Relaxed point defects in Ti2SiGe3 (C2)

Each is one defect in a periodic cell, named by the atoms that it adds and removes. Nearby atoms may have rearranged, and its site needn't be the most stable one. Unless it was free, the lattice is the bulk crystal's, which may come from another functional.

One interstitial H atom (Ge6HSi2Ti4), relaxed in r2SCAN with the lattice free:
13
Lattice="4.9746 0.0024 0.0023 0.005 4.3179 4.3759 0.0006 -4.3024 4.3609" pbc="T T T"
Ti 3.674 -2.204 2.304
Ge 1.166 -0.863 2.3
Ge 3.725 0.604 2.262
Ti 1.205 2.106 2.34
H 2.236 1.608 3.772
Ge 2.423 -2.91 4.474
Si 4.925 -1.506 4.482
Ti 2.437 -0.114 4.46
Ge 4.843 1.349 4.486
Si 2.465 3.086 4.521
Ti 4.946 4.211 4.458
Ge 3.7 -0.806 6.633
Ge 1.204 0.667 6.622
